Relaxed structures: Fm-3m TiN(100) on P63/m AcBr3(10-11)

8 cells of TiN(100) on 1 of AcBr3(10-11), with [010] along [1-210]; the film is strained by −0.4% and −4.5% in the plane and +1.1% along its normal. The learned potential PET-MAD placed the film on the substrate, for up to three pairs of terminations. DFT then relaxed up to 6 Å on each side of the interface, with the rest of the substrate held and the rest of the film rigid, and the same atoms of each slab alone.

The interface (10 Ac, 30 Br, 48 N and 48 Ti atoms), relaxed in r2SCAN+rVV10:
136
Lattice="8.0832 0 0 4.0416 8.435 0 0 0 46.08" pbc="T T F"
Br 10.269 6.242 6.989
Br 8.557 2.437 7.101
Br 7.014 7.639 7.878
Ac 4.067 8.091 8.596
Ac 8.142 4.901 9.052
Br 4.892 5.022 9.244
Br 6.699 2.039 10.104
Br 9.956 6.972 10.633
Br 2.12 3.136 10.746
Br 5.45 8.042 11.38
Br 7.276 5.042 12.15
Ac 4.042 5.284 12.298
Ac 8.083 2.034 12.949
Br 4.893 2.318 13.14
Br 10.826 7.718 13.934
Br 9.974 4.185 14.395
Br 2.151 0.507 14.758
Br 5.34 5.409 15.218
Br 7.231 2.374 16.013
Ac 4.042 2.658 16.203
Ac 4.042 7.844 16.854
Br 8.935 8.128 17.045
Br 2.743 5.093 17.84
Br 1.891 1.56 18.3
Br 6.192 6.317 18.663
Br 5.34 2.784 19.123
Br 11.273 8.184 19.918
Ac 4.042 0.033 20.109
Ac 4.054 5.204 20.748
Br 8.948 5.489 20.874
Br 2.7 2.453 21.735
Br 5.955 7.323 22.18
Br 6.208 3.619 22.457
Br 5.382 0.142 23.039
Br 3.179 5.556 23.831
Ac 8.114 5.726 23.884
Ac 3.986 2.527 24.635
Br 9.088 2.979 25.187
Br 6.933 8.2 25.576
Br 6.014 4.626 25.775
N 0.512 0.208 28.337
N 2.539 2.318 28.318
N 6.576 2.314 28.338
N 10.617 6.535 28.323
N 4.568 0.202 28.371
N 4.537 4.43 28.407
N 8.595 4.434 28.352
N 6.575 6.532 28.408
Ti 2.538 0.197 28.457
Ti 6.578 0.203 28.506
Ti 4.558 2.312 28.488
Ti 8.6 2.323 28.475
Ti 2.529 4.432 28.507
Ti 6.57 4.433 28.479
Ti 4.553 6.534 28.518
Ti 8.598 6.542 28.527
Ti 0.524 0.218 30.537
N 2.535 0.209 30.507
N 6.577 0.211 30.509
Ti 2.53 2.309 30.536
N 4.555 2.316 30.495
Ti 6.58 2.326 30.545
N 8.597 2.317 30.505
N 2.533 4.423 30.51
N 6.575 4.426 30.522
Ti 8.585 4.417 30.548
N 4.553 6.536 30.522
Ti 6.574 6.534 30.55
N 8.599 6.534 30.522
Ti 4.547 0.219 30.558
Ti 4.562 4.414 30.558
Ti 10.62 6.534 30.558
Ti 2.533 0.211 32.618
Ti 6.579 0.204 32.623
Ti 4.555 2.314 32.639
Ti 8.597 2.317 32.612
Ti 2.532 4.429 32.625
Ti 6.577 4.422 32.621
Ti 4.555 6.53 32.624
Ti 8.596 6.539 32.63
N 0.513 0.208 32.687
N 4.556 0.208 32.697
N 2.534 2.317 32.687
N 6.576 2.316 32.689
N 4.554 4.426 32.699
N 8.598 4.425 32.691
N 6.576 6.534 32.698
N 10.618 6.535 32.695
Ti 0.514 0.208 34.83
N 2.535 0.207 34.797
Ti 4.556 0.208 34.83
N 6.577 0.207 34.797
Ti 2.535 2.317 34.83
N 4.556 2.316 34.797
Ti 6.576 2.317 34.83
N 8.598 2.316 34.797
N 2.535 4.425 34.797
Ti 4.556 4.426 34.83
N 6.577 4.425 34.797
Ti 8.597 4.426 34.83
N 4.556 6.534 34.797
Ti 6.576 6.535 34.83
N 8.598 6.534 34.797
Ti 10.618 6.535 34.83
N 0.513 0.206 36.946
Ti 2.532 0.205 36.923
N 4.554 0.206 36.946
Ti 6.574 0.205 36.923
N 2.534 2.314 36.946
Ti 4.553 2.314 36.923
N 6.575 2.314 36.946
Ti 8.595 2.314 36.923
Ti 2.532 4.423 36.923
N 4.554 4.423 36.946
Ti 6.574 4.423 36.923
N 8.596 4.423 36.946
Ti 4.553 6.532 36.923
N 6.575 6.532 36.946
Ti 8.595 6.532 36.923
N 10.617 6.532 36.946
Ti 0.513 0.205 38.951
Ti 4.555 0.205 38.951
Ti 2.534 2.314 38.951
Ti 6.575 2.314 38.951
Ti 4.555 4.423 38.951
Ti 8.596 4.423 38.951
Ti 6.575 6.532 38.951
Ti 10.617 6.532 38.951
N 2.534 0.208 39.165
N 6.576 0.208 39.165
N 4.555 2.317 39.165
N 8.597 2.317 39.165
N 2.534 4.426 39.165
N 6.576 4.426 39.165
N 4.555 6.535 39.165
N 8.597 6.535 39.165

The slab of P63/m AcBr3(10-11) alone (10 Ac and 30 Br atoms), relaxed in r2SCAN+rVV10:
40
Lattice="8.0832 0 0 4.0416 8.435 0 0 0 33.6" pbc="T T F"
Br 10.269 6.242 7.267
Br 8.557 2.437 7.379
Br 7.014 7.639 8.156
Ac 4.067 8.091 8.874
Ac 8.142 4.901 9.33
Br 4.892 5.022 9.523
Br 6.699 2.039 10.382
Br 9.956 6.972 10.911
Br 2.12 3.136 11.024
Br 5.45 8.042 11.658
Br 7.276 5.042 12.428
Ac 4.042 5.284 12.576
Ac 8.083 2.034 13.227
Br 4.893 2.318 13.418
Br 10.826 7.718 14.213
Br 9.974 4.185 14.673
Br 2.151 0.507 15.036
Br 5.34 5.409 15.496
Br 7.231 2.374 16.291
Ac 4.042 2.658 16.482
Ac 4.042 7.844 17.133
Br 8.935 8.128 17.323
Br 2.743 5.093 18.118
Br 1.891 1.56 18.578
Br 6.192 6.317 18.941
Br 5.34 2.784 19.401
Br 11.273 8.184 20.196
Ac 4.042 0.033 20.387
Ac 4.035 5.238 21.045
Br 8.928 5.502 21.238
Br 2.701 2.467 21.988
Br 5.964 7.345 22.556
Br 6.206 3.64 22.769
Br 5.381 0.127 23.245
Br 3.155 5.545 24.101
Ac 8.042 5.692 24.338
Ac 4.024 2.491 24.811
Br 9.181 2.967 25.5
Br 7.565 8.143 26.226
Br 5.898 4.368 26.334

The strained slab of Fm-3m TiN(100) alone (48 N and 48 Ti atoms), relaxed in r2SCAN+rVV10:
96
Lattice="8.0832 0 0 4.0416 8.435 0 0 0 24" pbc="T T F"
N 0.521 0.211 6.585
N 4.563 0.211 6.585
N 2.542 2.32 6.585
N 6.584 2.32 6.585
N 4.563 4.428 6.585
N 8.604 4.428 6.585
N 6.584 6.537 6.585
N 10.625 6.537 6.585
Ti 2.542 0.211 6.771
Ti 6.584 0.211 6.771
Ti 4.563 2.32 6.77
Ti 8.605 2.32 6.771
Ti 2.542 4.428 6.771
Ti 6.584 4.428 6.771
Ti 4.563 6.537 6.77
Ti 8.604 6.537 6.77
Ti 0.521 0.211 8.808
N 2.542 0.211 8.773
Ti 4.563 0.211 8.808
N 6.584 0.211 8.773
Ti 2.542 2.32 8.808
N 4.563 2.32 8.773
Ti 6.584 2.32 8.808
N 8.605 2.32 8.773
N 2.542 4.428 8.773
Ti 4.563 4.428 8.808
N 6.584 4.428 8.773
Ti 8.604 4.428 8.808
N 4.563 6.537 8.773
Ti 6.584 6.537 8.808
N 8.604 6.537 8.773
Ti 10.625 6.537 8.808
N 0.521 0.211 10.947
Ti 2.542 0.211 10.882
N 4.563 0.211 10.947
Ti 6.583 0.211 10.882
N 2.542 2.32 10.947
Ti 4.563 2.32 10.882
N 6.584 2.32 10.947
Ti 8.604 2.32 10.882
Ti 2.542 4.428 10.882
N 4.562 4.428 10.947
Ti 6.583 4.428 10.882
N 8.604 4.428 10.947
Ti 4.563 6.537 10.882
N 6.583 6.537 10.947
Ti 8.604 6.537 10.882
N 10.625 6.537 10.947
Ti 0.521 0.211 13.086
N 2.542 0.21 13.053
Ti 4.563 0.211 13.086
N 6.584 0.21 13.053
Ti 2.542 2.32 13.086
N 4.563 2.319 13.053
Ti 6.583 2.32 13.086
N 8.605 2.319 13.053
N 2.542 4.428 13.053
Ti 4.563 4.429 13.086
N 6.584 4.428 13.053
Ti 8.604 4.429 13.086
N 4.563 6.537 13.053
Ti 6.583 6.538 13.086
N 8.605 6.537 13.053
Ti 10.625 6.538 13.086
N 0.52 0.209 15.202
Ti 2.539 0.208 15.179
N 4.562 0.209 15.202
Ti 6.581 0.208 15.179
N 2.541 2.317 15.202
Ti 4.56 2.317 15.179
N 6.582 2.317 15.202
Ti 8.602 2.317 15.179
Ti 2.54 4.426 15.179
N 4.561 4.426 15.202
Ti 6.581 4.426 15.179
N 8.603 4.426 15.202
Ti 4.56 6.535 15.179
N 6.582 6.535 15.202
Ti 8.602 6.535 15.179
N 10.624 6.535 15.202
Ti 0.52 0.208 17.207
Ti 4.562 0.208 17.207
Ti 2.541 2.317 17.207
Ti 6.583 2.317 17.207
Ti 4.562 4.426 17.207
Ti 8.603 4.426 17.207
Ti 6.583 6.535 17.207
Ti 10.624 6.535 17.207
N 2.542 0.211 17.421
N 6.583 0.211 17.421
N 4.562 2.32 17.421
N 8.604 2.32 17.421
N 2.542 4.429 17.421
N 6.583 4.429 17.421
N 4.562 6.538 17.421
N 8.604 6.538 17.421
